Relaxed structures from a DFT study of gaseous SnF4(SMe2); name: (dimethyl sulfide)tetrafluorotin

They can include metastable forms and fragments. An ion may have rearranged or come apart. Learned potentials proposed many of the starting structures.

The neutral form of SnF4(SMe2) (2 C, 4 F, 6 H, 1 S and 1 Sn atoms, singlet), relaxed in ωB97X-D3(BJ):
14
pbc="F F F"
Sn -1.473 -1.089 0.589
F -1.881 0.165 1.975
F -3.121 -2.027 0.642
F -1.602 -0.398 -1.194
F -0.339 -2.619 0.782
C 1.565 -0.474 -0.814
S 0.796 0.13 0.691
C 0.3 1.788 0.214
H 0.878 -0.359 -1.661
H 1.784 -1.537 -0.651
H 2.5 0.077 -0.987
H -0.306 1.751 -0.699
H -0.297 2.187 1.045
H 1.197 2.405 0.069

The cation of SnF4(SMe2) (2 C, 4 F, 6 H, 1 S and 1 Sn atoms, charge +1, doublet), relaxed in ωB97X-D3(BJ):
14
pbc="F F F"
Sn -2.246 -1.76 1.173
F -3.059 -0.705 2.484
F -3.341 -2.074 -0.308
F -0.796 -0.698 0.502
F -1.455 -3.308 1.856
C 1.895 -0.174 -1.062
S 1.572 0.748 0.41
C 0.542 2.064 -0.162
H 0.934 -0.509 -1.485
H 2.525 -1.032 -0.793
H 2.414 0.478 -1.783
H -0.358 1.628 -0.625
H 0.275 2.686 0.703
H 1.099 2.654 -0.909

The anion of SnF4(SMe2) (2 C, 4 F, 6 H, 1 S and 1 Sn atoms, charge -1, doublet), relaxed in ωB97X-D3(BJ):
14
pbc="F F F"
Sn -1.54 -1.242 0.849
F -2.124 0.528 1.664
F -3.293 -2.131 0.646
F -1.541 -0.429 -0.947
F -0.309 -2.721 0.193
C 1.618 -0.455 -0.754
S 1.078 0.241 0.81
C 0.361 1.787 0.248
H 0.76 -0.513 -1.437
H 1.957 -1.478 -0.545
H 2.438 0.139 -1.187
H -0.408 1.573 -0.508
H -0.133 2.242 1.116
H 1.137 2.461 -0.148

The neutral form of SnF3(SMe2) (2 C, 3 F, 6 H, 1 S and 1 Sn atoms, doublet), relaxed in ωB97X-D3(BJ):
13
pbc="F F F"
Sn -0.828 1.713 0.997
F -0.444 0.093 1.998
F -2.463 1.224 0.091
F -1.536 2.838 2.407
C 1.837 -0.185 -0.249
S 0.363 0.369 -1.113
C -0.674 -1.092 -0.985
H 2.31 -0.998 -0.818
H 1.574 -0.522 0.763
H 2.529 0.666 -0.195
H -1.662 -0.816 -1.376
H -0.236 -1.9 -1.588
H -0.769 -1.39 0.068

The cation of SnF3(SMe2) (2 C, 3 F, 6 H, 1 S and 1 Sn atoms, charge +1, singlet), relaxed in ωB97X-D3(BJ):
13
pbc="F F F"
Sn -1.094 1.184 1.097
F -0.651 -0.143 2.348
F -2.866 1.043 0.518
F -0.55 2.886 1.632
C 1.747 -0.015 -0.038
S 0.218 0.498 -0.847
C -0.62 -1.066 -1.185
H 2.348 -0.526 -0.803
H 1.54 -0.679 0.811
H 2.268 0.897 0.285
H -1.635 -0.823 -1.53
H -0.061 -1.553 -1.996
H -0.645 -1.701 -0.29

The anion of SnF3(SMe2) (2 C, 3 F, 6 H, 1 S and 1 Sn atoms, charge -1, singlet), relaxed in ωB97X-D3(BJ):
13
pbc="F F F"
Sn 1.315 -2.592 0.624
F 2.136 -0.818 0.177
F 0.506 -2.829 -1.189
F -0.343 -1.779 1.407
C -0.087 1.544 1.049
S -0.973 1.877 -0.482
C -0.741 0.284 -1.289
H -0.152 2.449 1.672
H -0.534 0.687 1.573
H 0.965 1.301 0.839
H -1.18 -0.525 -0.69
H -1.238 0.334 -2.269
H 0.327 0.066 -1.423
